Relaxed structures: R32 Ni3S2(01-12) on Fm-3m CdO(100)

3 cells of Ni3S2(01-12) on 6 of CdO(100), with [2-201] along [011]; the film is strained by +1.5% and −4.2% in the plane and +1.5% along its normal. The learned potential PET-MAD placed the film on the substrate, for up to three pairs of terminations. DFT then relaxed up to 6 Å on each side of the interface, with the rest of the substrate held and the rest of the film rigid, and the same atoms of each slab alone.

The interface (60 Cd, 45 Ni, 60 O and 30 S atoms), relaxed in r2SCAN+rVV10:
195
Lattice="6.6548 0 0 0 9.9822 0 0 0 50.4" pbc="T T F"
Cd 1.665 1.662 7.058
Cd 4.992 1.662 7.058
O 0 3.326 7.05
O 3.327 3.326 7.05
Cd 1.665 4.989 7.058
Cd 4.992 4.989 7.058
O 0 6.654 7.05
O 3.327 6.654 7.05
Cd 1.665 8.317 7.058
Cd 4.992 8.317 7.058
O 0 9.981 7.05
O 3.327 9.981 7.05
O 1.66 1.662 9.394
O 4.987 1.662 9.394
Cd 3.325 3.325 9.381
Cd 6.652 3.325 9.381
O 1.66 4.989 9.394
O 4.987 4.989 9.394
Cd 3.325 6.652 9.381
Cd 6.652 6.652 9.381
O 1.66 8.317 9.394
O 4.987 8.317 9.394
Cd 3.325 9.98 9.381
Cd 6.652 9.98 9.381
O 0 0 11.722
O 3.327 0 11.722
Cd 1.664 1.664 11.722
Cd 4.991 1.664 11.722
O 0 3.327 11.722
O 3.327 3.327 11.722
Cd 1.664 4.991 11.722
Cd 4.991 4.991 11.722
O 0 6.655 11.722
O 3.327 6.655 11.722
Cd 1.664 8.319 11.722
Cd 4.991 8.319 11.722
Cd 0 0 14.075
Cd 3.327 0 14.075
O 1.664 1.664 14.075
O 4.991 1.664 14.075
Cd 0 3.327 14.075
Cd 3.327 3.327 14.075
O 1.664 4.991 14.075
O 4.991 4.991 14.075
Cd 0 6.655 14.075
Cd 3.327 6.655 14.075
O 1.664 8.319 14.075
O 4.991 8.319 14.075
O 0 0 16.427
O 3.327 0 16.427
Cd 1.664 1.664 16.427
Cd 4.991 1.664 16.427
O 0 3.327 16.427
O 3.327 3.327 16.427
Cd 1.664 4.991 16.427
Cd 4.991 4.991 16.427
O 0 6.655 16.427
O 3.327 6.655 16.427
Cd 1.664 8.319 16.427
Cd 4.991 8.319 16.427
Cd 0 0 18.78
Cd 3.327 0 18.78
O 1.664 1.664 18.78
O 4.991 1.664 18.78
Cd 0 3.327 18.78
Cd 3.327 3.327 18.78
O 1.664 4.991 18.78
O 4.991 4.991 18.78
Cd 0 6.655 18.78
Cd 3.327 6.655 18.78
O 1.664 8.319 18.78
O 4.991 8.319 18.78
O 0 0 21.133
O 3.327 0 21.133
Cd 1.664 1.664 21.133
Cd 4.991 1.664 21.133
O 0 3.327 21.133
O 3.327 3.327 21.133
Cd 1.664 4.991 21.133
Cd 4.991 4.991 21.133
O 0 6.655 21.133
O 3.327 6.655 21.133
Cd 1.664 8.319 21.133
Cd 4.991 8.319 21.133
Cd 0 0 23.486
Cd 3.327 0 23.486
O 1.664 1.664 23.486
O 4.991 1.664 23.486
Cd 0 3.327 23.486
Cd 3.327 3.327 23.486
O 1.664 4.991 23.486
O 4.991 4.991 23.486
Cd 0 6.655 23.486
Cd 3.327 6.655 23.486
O 1.664 8.319 23.486
O 4.991 8.319 23.486
Cd 1.675 1.651 25.809
Cd 4.981 1.667 25.791
O 0.007 3.302 25.837
Cd 1.685 5.018 25.781
Cd 5.004 4.988 25.809
Cd 1.672 8.302 25.769
Cd 5.003 8.321 25.839
O 6.648 0.013 25.876
O 3.334 3.312 25.865
O 3.39 6.679 25.932
O 6.63 6.673 25.873
O 3.333 9.977 25.892
O 1.685 5.01 28.041
Cd 0.117 3.3 28.111
O 1.613 8.406 28.054
Cd 6.611 0.05 28.185
O 5.008 1.737 28.153
Cd 3.275 3.403 28.169
O 5.034 4.953 28.243
Cd 0.056 6.638 28.186
Cd 3.296 9.906 28.18
Cd 3.374 6.614 28.296
O 1.656 1.634 28.374
O 5.034 8.3 28.438
Ni 4.325 1.534 29.894
Ni 1.674 8.033 29.899
Ni 5.8 4.796 29.994
Ni 1.515 1.907 30.426
Ni 5.748 8.597 30.422
Ni 3.605 5.273 30.79
S 3.212 3.159 31.069
S 0.885 9.822 31.053
S 6.556 3.212 31.261
S 5.346 6.572 31.255
S 4.253 9.928 31.337
S 2.018 6.572 31.358
Ni 0.343 5.32 32.01
Ni 2.559 8.692 32.046
Ni 4.886 2.037 32.089
Ni 1.597 3.188 32.636
Ni 6.004 9.842 32.665
Ni 3.763 6.62 32.787
Ni 3.73 0.343 33.478
Ni 5.969 3.657 33.498
Ni 1.464 6.988 33.486
S 1.006 4.904 34.138
S 2.088 1.628 34.171
S 5.448 1.592 34.165
S 4.309 4.958 34.189
S 3.201 8.275 34.166
S 6.501 8.283 34.188
Ni 0.44 0.344 34.876
Ni 2.656 3.67 34.873
Ni 4.858 7.015 34.921
Ni 3.793 1.587 35.62
Ni 6.012 4.914 35.62
Ni 1.575 8.241 35.62
Ni 1.498 2.015 36.369
Ni 3.716 5.342 36.369
Ni 5.934 8.669 36.369
S 3.219 3.275 37.035
S 5.437 6.602 37.035
S 1 9.93 37.035
S 6.534 3.316 37.091
S 2.097 6.643 37.091
S 4.316 9.97 37.091
Ni 4.885 2.046 37.789
Ni 0.448 5.374 37.789
Ni 2.666 8.701 37.789
Ni 1.601 3.284 38.528
Ni 3.819 6.611 38.528
Ni 6.037 9.939 38.528
Ni 3.725 0.385 39.254
Ni 5.944 3.713 39.254
Ni 1.507 7.04 39.254
S 5.441 1.642 39.916
S 1.005 4.969 39.916
S 3.223 8.297 39.916
S 2.11 1.697 39.995
S 4.328 5.025 39.995
S 6.547 8.352 39.995
Ni 0.463 0.444 40.724
Ni 2.682 3.772 40.724
Ni 4.9 7.099 40.724
Ni 3.795 1.632 41.395
Ni 6.014 4.959 41.395
Ni 1.577 8.287 41.395
Ni 1.528 2.155 42.249
Ni 3.746 5.482 42.249
Ni 5.964 8.81 42.249
S 1.09 0.009 42.794
S 3.308 3.336 42.794
S 5.527 6.663 42.794
S 4.487 0.228 43.035
S 0.051 3.555 43.035
S 2.269 6.883 43.035
Ni 5.084 2.278 43.325
Ni 0.647 5.605 43.325
Ni 2.865 8.933 43.325

The strained slab of R32 Ni3S2(01-12) alone (45 Ni and 30 S atoms), relaxed in r2SCAN+rVV10:
75
Lattice="6.6548 0 0 0 9.9822 0 0 0 26.88" pbc="T T F"
S 1.215 9.916 6.248
Ni 5.937 4.764 6.889
Ni 1.778 8.019 6.856
Ni 6.26 8.705 7.432
Ni 2.753 0.93 7.577
Ni 3.758 5.099 7.616
Ni 0.34 1.165 7.694
S 3.131 3.069 7.919
S 5.499 6.607 7.87
S 6.521 3.183 8.081
S 2.172 6.444 8.148
S 4.515 9.774 8.1
Ni 4.821 1.929 8.633
Ni 2.813 8.676 8.827
Ni 0.459 5.327 8.868
Ni 1.561 3.134 9.465
Ni 3.903 6.575 9.536
Ni 6.075 9.908 9.608
Ni 5.936 3.647 10.233
Ni 1.565 7.021 10.249
Ni 3.745 0.352 10.3
S 1.017 4.915 10.94
S 2.109 1.621 11.003
S 5.46 1.608 10.954
S 4.332 4.969 10.994
S 3.262 8.262 10.953
S 6.569 8.296 10.976
Ni 0.467 0.375 11.729
Ni 2.668 3.684 11.667
Ni 4.921 7.027 11.702
Ni 3.833 1.597 12.419
Ni 6.052 4.924 12.419
Ni 1.615 8.251 12.419
Ni 1.538 2.025 13.167
Ni 3.756 5.352 13.167
Ni 5.974 8.68 13.167
S 3.259 3.285 13.834
S 5.477 6.612 13.834
S 1.04 9.94 13.834
S 6.574 3.326 13.889
S 2.137 6.653 13.889
S 4.356 9.98 13.889
Ni 4.925 2.056 14.588
Ni 0.488 5.384 14.588
Ni 2.706 8.711 14.588
Ni 1.641 3.294 15.327
Ni 3.859 6.621 15.327
Ni 6.077 9.949 15.327
Ni 3.765 0.395 16.053
Ni 5.984 3.723 16.053
Ni 1.547 7.05 16.053
S 5.482 1.652 16.715
S 1.045 4.979 16.715
S 3.263 8.307 16.715
S 2.15 1.707 16.794
S 4.368 5.035 16.794
S 6.587 8.362 16.794
Ni 0.503 0.455 17.523
Ni 2.722 3.782 17.523
Ni 4.94 7.109 17.523
Ni 3.835 1.642 18.194
Ni 6.054 4.969 18.194
Ni 1.617 8.297 18.194
Ni 1.568 2.165 19.048
Ni 3.786 5.492 19.048
Ni 6.004 8.82 19.048
S 1.13 0.018 19.593
S 3.348 3.346 19.593
S 5.567 6.673 19.593
S 4.527 0.238 19.834
S 0.091 3.566 19.834
S 2.309 6.893 19.834
Ni 5.124 2.288 20.123
Ni 0.687 5.615 20.123
Ni 2.906 8.943 20.123

The interface (60 Cd, 45 Ni, 60 O and 30 S atoms), relaxed in r2SCAN+rVV10:
195
Lattice="6.6548 0 0 0 9.9822 0 0 0 50.4" pbc="T T F"
Cd 1.665 1.662 6.846
Cd 4.992 1.662 6.846
O 0 3.326 6.839
O 3.327 3.326 6.839
Cd 1.665 4.989 6.846
Cd 4.992 4.989 6.846
O 0 6.654 6.839
O 3.327 6.654 6.839
Cd 1.665 8.317 6.846
Cd 4.992 8.317 6.846
O 0 9.981 6.839
O 3.327 9.981 6.839
O 1.66 1.662 9.183
O 4.987 1.662 9.183
Cd 3.325 3.325 9.17
Cd 6.652 3.325 9.17
O 1.66 4.989 9.183
O 4.987 4.989 9.183
Cd 3.325 6.652 9.17
Cd 6.652 6.652 9.17
O 1.66 8.317 9.183
O 4.987 8.317 9.183
Cd 3.325 9.98 9.17
Cd 6.652 9.98 9.17
O 0 0 11.511
O 3.327 0 11.511
Cd 1.664 1.664 11.511
Cd 4.991 1.664 11.511
O 0 3.327 11.511
O 3.327 3.327 11.511
Cd 1.664 4.991 11.511
Cd 4.991 4.991 11.511
O 0 6.655 11.511
O 3.327 6.655 11.511
Cd 1.664 8.319 11.511
Cd 4.991 8.319 11.511
Cd 0 0 13.863
Cd 3.327 0 13.863
O 1.664 1.664 13.863
O 4.991 1.664 13.863
Cd 0 3.327 13.863
Cd 3.327 3.327 13.863
O 1.664 4.991 13.863
O 4.991 4.991 13.863
Cd 0 6.655 13.863
Cd 3.327 6.655 13.863
O 1.664 8.319 13.863
O 4.991 8.319 13.863
O 0 0 16.216
O 3.327 0 16.216
Cd 1.664 1.664 16.216
Cd 4.991 1.664 16.216
O 0 3.327 16.216
O 3.327 3.327 16.216
Cd 1.664 4.991 16.216
Cd 4.991 4.991 16.216
O 0 6.655 16.216
O 3.327 6.655 16.216
Cd 1.664 8.319 16.216
Cd 4.991 8.319 16.216
Cd 0 0 18.569
Cd 3.327 0 18.569
O 1.664 1.664 18.569
O 4.991 1.664 18.569
Cd 0 3.327 18.569
Cd 3.327 3.327 18.569
O 1.664 4.991 18.569
O 4.991 4.991 18.569
Cd 0 6.655 18.569
Cd 3.327 6.655 18.569
O 1.664 8.319 18.569
O 4.991 8.319 18.569
O 0 0 20.922
O 3.327 0 20.922
Cd 1.664 1.664 20.922
Cd 4.991 1.664 20.922
O 0 3.327 20.922
O 3.327 3.327 20.922
Cd 1.664 4.991 20.922
Cd 4.991 4.991 20.922
O 0 6.655 20.922
O 3.327 6.655 20.922
Cd 1.664 8.319 20.922
Cd 4.991 8.319 20.922
Cd 0 0 23.275
Cd 3.327 0 23.275
O 1.664 1.664 23.275
O 4.991 1.664 23.275
Cd 0 3.327 23.275
Cd 3.327 3.327 23.275
O 1.664 4.991 23.275
O 4.991 4.991 23.275
Cd 0 6.655 23.275
Cd 3.327 6.655 23.275
O 1.664 8.319 23.275
O 4.991 8.319 23.275
O 0.014 0.002 25.633
O 3.356 0.004 25.615
Cd 1.674 1.659 25.589
Cd 5.001 1.662 25.6
O 3.326 3.326 25.64
O 6.65 3.328 25.62
Cd 1.662 4.982 25.609
Cd 4.979 4.999 25.591
O 0.058 6.636 25.642
Cd 1.676 8.322 25.625
Cd 5.002 8.305 25.576
O 3.263 6.643 25.654
O 4.912 4.942 27.847
O 5.028 8.312 27.812
Cd 3.381 0.03 27.916
O 1.731 1.673 27.853
Cd 6.65 3.307 27.912
Cd 3.281 3.354 27.987
Cd 3.392 6.633 28.002
Cd 6.585 6.691 27.961
Cd 0.066 9.954 27.979
O 5.096 1.592 28.13
O 1.7 8.294 28.118
O 1.568 4.978 28.256
Ni 2.481 8.586 30.013
Ni 4.924 1.878 30.058
Ni 0.798 5.238 30.067
S 6.619 3.225 30.649
S 4.273 9.773 30.646
S 3.327 3.188 30.811
S 5.652 6.478 30.77
S 2.312 6.575 30.776
S 0.978 9.953 30.779
Ni 1.575 1.98 31.437
Ni 3.894 5.261 31.409
Ni 5.981 8.581 31.385
Ni 5.036 3.167 32.168
Ni 0.627 6.51 32.191
Ni 2.722 9.829 32.177
Ni 0.449 0.272 32.919
Ni 2.731 3.612 32.923
Ni 4.948 6.922 32.913
S 2.19 1.539 33.588
S 4.441 4.864 33.604
S 3.3 8.215 33.65
S 6.64 8.198 33.587
S 5.495 1.565 33.657
S 1.09 4.888 33.659
Ni 3.84 0.291 34.337
Ni 6.084 3.621 34.347
Ni 1.639 6.952 34.358
Ni 0.566 1.524 35.074
Ni 2.794 4.854 35.077
Ni 5.003 8.181 35.072
Ni 4.924 1.954 35.816
Ni 0.487 5.281 35.816
Ni 2.706 8.608 35.816
S 6.645 3.214 36.483
S 3.305 3.254 36.538
S 2.208 6.542 36.483
S 5.524 6.582 36.538
S 1.087 9.909 36.538
S 4.426 9.869 36.483
Ni 1.656 1.985 37.237
Ni 3.874 5.312 37.237
Ni 6.092 8.64 37.237
Ni 5.023 3.222 37.968
Ni 0.586 6.549 37.968
Ni 2.804 9.876 37.968
Ni 0.501 0.322 38.703
Ni 2.72 3.649 38.703
Ni 4.938 6.976 38.703
S 2.214 1.583 39.377
S 5.543 1.637 39.437
S 4.432 4.91 39.377
S 1.106 4.964 39.437
S 6.65 8.238 39.377
S 3.324 8.291 39.437
Ni 3.893 0.376 40.143
Ni 6.111 3.703 40.143
Ni 1.674 7.031 40.143
Ni 0.585 1.563 40.849
Ni 2.803 4.89 40.849
Ni 5.022 8.218 40.849
Ni 4.959 2.066 41.613
Ni 0.523 5.394 41.613
Ni 2.741 8.721 41.613
S 0.103 3.312 42.231
S 2.321 6.64 42.231
S 4.539 9.967 42.231
S 1.156 0.083 42.539
S 3.375 3.411 42.539
S 5.593 6.738 42.539
Ni 1.725 2.153 42.895
Ni 3.943 5.48 42.895
Ni 6.162 8.808 42.895
Ni 2.983 0.248 43.541
Ni 5.201 3.576 43.541
Ni 0.765 6.903 43.541

The strained slab of R32 Ni3S2(01-12) alone (45 Ni and 30 S atoms), relaxed in r2SCAN+rVV10:
75
Lattice="6.6548 0 0 0 9.9822 0 0 0 26.88" pbc="T T F"
S 6.408 2.591 6.919
S 1.972 5.918 6.918
S 4.191 9.246 6.919
S 3.325 3.033 7.247
S 5.544 6.36 7.248
S 1.107 9.687 7.248
Ni 4.619 1.312 7.279
Ni 0.183 4.639 7.279
Ni 2.402 7.966 7.28
Ni 1.586 1.831 7.819
Ni 3.804 5.158 7.819
Ni 6.023 8.485 7.819
Ni 5.089 3.203 8.658
Ni 0.652 6.53 8.658
Ni 2.871 9.858 8.658
Ni 0.487 0.238 9.345
Ni 2.705 3.565 9.345
Ni 4.923 6.893 9.345
S 2.208 1.518 10.052
S 5.529 1.575 10.131
S 4.426 4.846 10.052
S 1.092 4.902 10.131
S 3.31 8.229 10.131
S 6.644 8.173 10.052
Ni 3.883 0.305 10.834
Ni 6.101 3.633 10.833
Ni 1.665 6.96 10.833
Ni 0.59 1.502 11.533
Ni 2.808 4.829 11.533
Ni 5.026 8.156 11.533
Ni 4.954 1.946 12.292
Ni 0.517 5.274 12.292
Ni 2.735 8.601 12.292
S 0.02 3.207 12.958
S 3.335 3.247 13.014
S 2.238 6.534 12.958
S 5.553 6.574 13.014
S 1.117 9.902 13.014
S 4.456 9.861 12.958
Ni 1.686 1.978 13.712
Ni 3.904 5.305 13.712
Ni 6.122 8.632 13.712
Ni 5.052 3.214 14.443
Ni 0.616 6.542 14.443
Ni 2.834 9.869 14.443
Ni 0.531 0.314 15.178
Ni 2.749 3.641 15.178
Ni 4.968 6.969 15.178
S 2.244 1.576 15.852
S 5.572 1.629 15.912
S 4.462 4.903 15.852
S 1.136 4.957 15.912
S 0.025 8.23 15.852
S 3.354 8.284 15.912
Ni 3.922 0.368 16.618
Ni 6.141 3.696 16.618
Ni 1.704 7.023 16.618
Ni 0.615 1.555 17.324
Ni 2.833 4.883 17.324
Ni 5.051 8.21 17.324
Ni 4.989 2.059 18.088
Ni 0.552 5.386 18.088
Ni 2.771 8.714 18.088
S 0.132 3.305 18.706
S 2.351 6.632 18.706
S 4.569 9.96 18.706
S 1.186 0.076 19.014
S 3.404 3.403 19.014
S 5.623 6.731 19.014
Ni 1.755 2.146 19.37
Ni 3.973 5.473 19.37
Ni 6.191 8.8 19.37
Ni 3.013 0.241 20.016
Ni 5.231 3.568 20.016
Ni 0.795 6.896 20.016

The interface (60 Cd, 45 Ni, 60 O and 30 S atoms), relaxed in r2SCAN+rVV10:
195
Lattice="6.6548 0 0 0 9.9822 0 0 0 51.2" pbc="T T F"
Cd 1.665 1.662 6.529
Cd 4.992 1.662 6.529
O 0 3.326 6.522
O 3.327 3.326 6.522
Cd 1.665 4.989 6.529
Cd 4.992 4.989 6.529
O 0 6.654 6.522
O 3.327 6.654 6.522
Cd 1.665 8.317 6.529
Cd 4.992 8.317 6.529
O 0 9.981 6.522
O 3.327 9.981 6.522
O 1.66 1.662 8.865
O 4.987 1.662 8.865
Cd 3.325 3.325 8.853
Cd 6.652 3.325 8.853
O 1.66 4.989 8.865
O 4.987 4.989 8.865
Cd 3.325 6.652 8.853
Cd 6.652 6.652 8.853
O 1.66 8.317 8.865
O 4.987 8.317 8.865
Cd 3.325 9.98 8.853
Cd 6.652 9.98 8.853
O 0 0 11.193
O 3.327 0 11.193
Cd 1.664 1.664 11.193
Cd 4.991 1.664 11.193
O 0 3.327 11.193
O 3.327 3.327 11.193
Cd 1.664 4.991 11.193
Cd 4.991 4.991 11.193
O 0 6.655 11.193
O 3.327 6.655 11.193
Cd 1.664 8.319 11.193
Cd 4.991 8.319 11.193
Cd 0 0 13.546
Cd 3.327 0 13.546
O 1.664 1.664 13.546
O 4.991 1.664 13.546
Cd 0 3.327 13.546
Cd 3.327 3.327 13.546
O 1.664 4.991 13.546
O 4.991 4.991 13.546
Cd 0 6.655 13.546
Cd 3.327 6.655 13.546
O 1.664 8.319 13.546
O 4.991 8.319 13.546
O 0 0 15.899
O 3.327 0 15.899
Cd 1.664 1.664 15.899
Cd 4.991 1.664 15.899
O 0 3.327 15.899
O 3.327 3.327 15.899
Cd 1.664 4.991 15.899
Cd 4.991 4.991 15.899
O 0 6.655 15.899
O 3.327 6.655 15.899
Cd 1.664 8.319 15.899
Cd 4.991 8.319 15.899
Cd 0 0 18.252
Cd 3.327 0 18.252
O 1.664 1.664 18.252
O 4.991 1.664 18.252
Cd 0 3.327 18.252
Cd 3.327 3.327 18.252
O 1.664 4.991 18.252
O 4.991 4.991 18.252
Cd 0 6.655 18.252
Cd 3.327 6.655 18.252
O 1.664 8.319 18.252
O 4.991 8.319 18.252
O 0 0 20.604
O 3.327 0 20.604
Cd 1.664 1.664 20.604
Cd 4.991 1.664 20.604
O 0 3.327 20.604
O 3.327 3.327 20.604
Cd 1.664 4.991 20.604
Cd 4.991 4.991 20.604
O 0 6.655 20.604
O 3.327 6.655 20.604
Cd 1.664 8.319 20.604
Cd 4.991 8.319 20.604
Cd 0 0 22.957
Cd 3.327 0 22.957
O 1.664 1.664 22.957
O 4.991 1.664 22.957
Cd 0 3.327 22.957
Cd 3.327 3.327 22.957
O 1.664 4.991 22.957
O 4.991 4.991 22.957
Cd 0 6.655 22.957
Cd 3.327 6.655 22.957
O 1.664 8.319 22.957
O 4.991 8.319 22.957
O 3.334 0.006 25.29
O 6.65 0.015 25.293
Cd 1.671 1.671 25.287
Cd 4.99 1.675 25.303
O 0.007 3.332 25.299
O 3.328 3.344 25.298
Cd 1.659 4.995 25.303
Cd 4.995 4.996 25.294
O 0.003 6.66 25.295
O 3.316 6.655 25.29
Cd 1.659 8.331 25.296
Cd 4.992 8.326 25.284
Cd 0.015 0.02 27.62
Cd 3.331 0.012 27.627
O 1.705 1.657 27.59
O 4.997 1.7 27.647
Cd 0.001 3.346 27.633
Cd 3.339 3.346 27.639
O 5.009 4.996 27.614
Cd 3.315 6.677 27.595
Cd 6.641 6.675 27.633
O 1.637 8.334 27.626
O 4.964 8.33 27.589
O 1.655 5.012 27.665
S 1.314 3.03 30.295
S 3.58 6.362 30.308
S 5.784 9.708 30.3
Ni 1.971 5.025 30.839
Ni 6.382 1.715 30.902
Ni 4.216 8.36 30.875
Ni 2.876 2.96 31.766
Ni 5.121 6.295 31.785
Ni 0.667 9.632 31.785
Ni 2.779 6.864 32.341
Ni 4.998 0.202 32.364
Ni 0.559 3.539 32.351
S 2.275 4.794 33.028
S 3.372 1.433 33.125
S 0.057 1.469 33.063
S 5.595 4.76 33.134
S 1.159 8.09 33.126
S 4.498 8.117 33.054
Ni 1.717 0.213 33.849
Ni 3.929 3.54 33.836
Ni 6.156 6.87 33.85
Ni 5.091 1.425 34.537
Ni 0.664 4.751 34.533
Ni 2.877 8.075 34.531
Ni 2.803 1.861 35.291
Ni 5.021 5.185 35.29
Ni 0.588 8.514 35.293
S 4.518 3.122 35.967
S 1.169 3.152 36.007
S 0.085 6.448 35.971
S 3.387 6.48 36.007
S 2.302 9.776 35.971
S 5.606 9.807 36.007
Ni 6.175 1.883 36.706
Ni 1.738 5.21 36.706
Ni 3.956 8.538 36.706
Ni 2.886 3.119 37.437
Ni 5.105 6.447 37.437
Ni 0.668 9.774 37.437
Ni 5.027 0.22 38.185
Ni 0.591 3.547 38.185
Ni 2.809 6.875 38.185
S 0.094 1.48 38.852
S 3.409 1.521 38.908
S 2.312 4.808 38.852
S 5.627 4.848 38.908
S 4.53 8.135 38.852
S 1.191 8.176 38.908
Ni 1.761 0.254 39.606
Ni 3.979 3.582 39.606
Ni 6.197 6.909 39.606
Ni 5.114 1.463 40.35
Ni 0.677 4.791 40.35
Ni 2.896 8.118 40.35
Ni 2.815 1.936 41.08
Ni 5.034 5.263 41.08
Ni 0.597 8.591 41.08
S 4.561 3.194 41.718
S 0.125 6.521 41.718
S 2.343 9.849 41.718
S 1.16 3.182 41.833
S 3.378 6.509 41.833
S 5.597 9.837 41.833
Ni 6.091 1.94 42.553
Ni 1.655 5.267 42.553
Ni 3.873 8.595 42.553
Ni 3.016 3.287 43.113
Ni 5.234 6.614 43.113
Ni 0.797 9.941 43.113
Ni 5.227 0.002 43.989
Ni 0.79 3.33 43.989
Ni 3.008 6.657 43.989
S 0.114 1.374 44.633
S 2.333 4.702 44.633
S 4.551 8.029 44.633

The strained slab of R32 Ni3S2(01-12) alone (45 Ni and 30 S atoms), relaxed in r2SCAN+rVV10:
75
Lattice="6.6548 0 0 0 9.9822 0 0 0 28" pbc="T T F"
S 1.339 3.13 6.835
S 3.557 6.458 6.835
S 5.775 9.785 6.835
Ni 6.469 1.749 7.488
Ni 2.032 5.077 7.488
Ni 4.251 8.404 7.488
Ni 2.884 2.972 8.334
Ni 5.102 6.3 8.334
Ni 0.665 9.627 8.334
Ni 5.039 0.238 8.932
Ni 0.602 3.565 8.932
Ni 2.82 6.892 8.932
S 0.089 1.497 9.642
S 2.307 4.825 9.642
S 4.525 8.152 9.642
S 3.396 1.448 9.686
S 5.614 4.775 9.686
S 1.177 8.102 9.686
Ni 1.732 0.224 10.402
Ni 3.95 3.551 10.402
Ni 6.168 6.879 10.402
Ni 5.112 1.445 11.104
Ni 0.676 4.772 11.104
Ni 2.894 8.1 11.104
Ni 2.819 1.873 11.853
Ni 5.038 5.2 11.853
Ni 0.601 8.527 11.853
S 4.534 3.137 12.536
S 0.098 6.465 12.536
S 2.316 9.792 12.536
S 1.185 3.167 12.576
S 3.403 6.494 12.576
S 5.621 9.822 12.576
Ni 6.19 1.897 13.274
Ni 1.754 5.225 13.274
Ni 3.972 8.552 13.274
Ni 2.902 3.134 14.006
Ni 5.12 6.461 14.006
Ni 0.684 9.789 14.006
Ni 5.043 0.235 14.754
Ni 0.606 3.562 14.754
Ni 2.825 6.889 14.754
S 0.109 1.495 15.42
S 2.327 4.822 15.42
S 4.546 8.15 15.42
S 3.424 1.535 15.476
S 5.643 4.863 15.476
S 1.206 8.19 15.476
Ni 1.776 0.269 16.174
Ni 3.995 3.596 16.174
Ni 6.213 6.924 16.174
Ni 5.13 1.478 16.918
Ni 0.693 4.805 16.918
Ni 2.911 8.133 16.918
Ni 2.831 1.951 17.648
Ni 5.049 5.278 17.648
Ni 0.613 8.605 17.648
S 4.577 3.208 18.287
S 0.141 6.536 18.287
S 2.359 9.863 18.287
S 1.176 3.196 18.401
S 3.394 6.524 18.401
S 5.612 9.851 18.401
Ni 6.107 1.954 19.121
Ni 1.671 5.282 19.121
Ni 3.889 8.609 19.121
Ni 3.031 3.301 19.681
Ni 5.249 6.629 19.681
Ni 0.813 9.956 19.681
Ni 5.242 0.017 20.557
Ni 0.806 3.344 20.557
Ni 3.024 6.672 20.557
S 0.13 1.389 21.201
S 2.348 4.716 21.201
S 4.566 8.044 21.201
